Relaxed structures: P-6m2 ZrTe(11-20) on Fd-3m LiGa(111)

2 cells of ZrTe(11-20) on 3 of LiGa(111), with [1-10-1] along [1-21]; the film is strained by −0.7% and −2.9% in the plane and +2.0% along its normal. The learned potential PET-MAD placed the film on the substrate, for up to three pairs of terminations. DFT then relaxed up to 6 Å on each side of the interface, with the rest of the substrate held and the rest of the film rigid, and the same atoms of each slab alone.

The interface (24 Ga, 24 Li, 14 Te and 14 Zr atoms), relaxed in r2SCAN+rVV10:
76
Lattice="0 7.5188 0 -6.5115 -3.7594 0 0 0 40.32" pbc="T T F"
Li -4.344 0.001 6.511
Li -0.003 0.001 6.511
Li -2.174 3.76 6.511
Ga -2.172 1.25 7.554
Ga -4.342 5.01 7.554
Ga -0.001 5.01 7.554
Ga -4.341 2.504 8.268
Ga 0 2.504 8.268
Ga -2.17 6.263 8.268
Li -4.344 -0.002 9.245
Li -0.003 -0.002 9.245
Li -2.173 3.758 9.245
Li -4.346 -2.509 10.198
Li -2.175 1.251 10.198
Li -0.005 5.01 10.198
Ga -4.342 2.504 11.077
Ga -0.001 2.504 11.077
Ga -2.171 6.263 11.077
Ga -4.341 0 11.963
Ga 0 0 11.963
Ga -2.171 3.759 11.963
Li -4.341 -2.506 12.85
Li -2.171 1.253 12.85
Li 0 5.013 12.85
Li -2.171 -1.253 13.736
Li -4.341 2.506 13.736
Li 0 2.506 13.736
Ga -4.341 0 14.622
Ga 0 0 14.622
Ga -2.171 3.759 14.622
Ga -4.394 -2.484 15.528
Ga -2.177 1.151 15.478
Ga -6.443 1.31 15.489
Li -0.278 2.65 16.327
Li -4.031 2.654 16.61
Li -2.143 5.834 16.714
Li -4.351 -0.04 17.165
Li -6.489 3.699 17.306
Ga -2.143 1.231 18.106
Ga -6.448 1.212 18.215
Ga -4.31 4.931 18.215
Ga -6.451 -1.3 18.825
Li -2.162 3.807 19.155
Ga -4.396 2.345 19.267
Ga -1.854 6.411 19.332
Li -4.204 -0.277 19.659
Li -6.246 -3.563 20.282
Li -2.294 1.542 20.685
Te -5.203 -1.664 21.825
Zr -5.693 1.23 21.759
Te -1.85 3.84 21.841
Zr -2.457 -0.931 22.12
Te -3.554 1.154 23.76
Zr -0.786 2.069 23.821
Zr -4 4.027 23.809
Te -0.184 6.761 23.802
Zr -2.396 -0.715 25.714
Te -1.854 3.961 25.746
Te -5.122 -1.667 25.751
Zr -5.644 1.168 25.767
Te -3.49 1.146 27.68
Zr -0.768 2.101 27.681
Zr -4.024 3.981 27.681
Te -0.234 6.785 27.68
Te -5.135 -1.703 29.631
Zr -2.415 -0.753 29.593
Zr -5.671 1.127 29.593
Te -1.88 3.936 29.631
Te -3.496 1.137 31.521
Te -0.24 6.776 31.521
Zr -0.749 2.136 31.628
Zr -4.005 4.015 31.628
Zr -2.642 -1.142 32.998
Zr -5.898 0.738 32.998
Te -5.274 -1.944 33.876
Te -2.018 3.696 33.876

The strained slab of P-6m2 ZrTe(11-20) alone (14 Te and 14 Zr atoms), relaxed in r2SCAN+rVV10:
28
Lattice="0 7.5188 0 -6.5115 -3.7594 0 0 0 25.6" pbc="T T F"
Te -5.234 -1.941 6.617
Te -1.98 3.695 6.615
Zr -2.611 -1.164 7.518
Zr -5.872 0.719 7.517
Te -3.441 1.165 8.935
Zr -0.705 2.146 8.882
Zr -3.959 4.025 8.882
Te -0.183 6.807 8.937
Te -5.09 -1.692 10.87
Zr -2.363 -0.728 10.862
Zr -5.619 1.151 10.862
Te -1.834 3.948 10.871
Te -3.455 1.141 12.801
Zr -0.733 2.096 12.801
Zr -3.988 3.976 12.801
Te -0.199 6.78 12.801
Zr -2.38 -0.758 14.714
Zr -5.636 1.122 14.714
Te -5.1 -1.708 14.752
Te -1.844 3.931 14.752
Te -3.461 1.132 16.641
Te -0.205 6.771 16.641
Zr -0.714 2.131 16.748
Zr -3.97 4.01 16.748
Zr -2.607 -1.147 18.119
Zr -5.863 0.733 18.119
Te -5.239 -1.948 18.997
Te -1.983 3.691 18.997
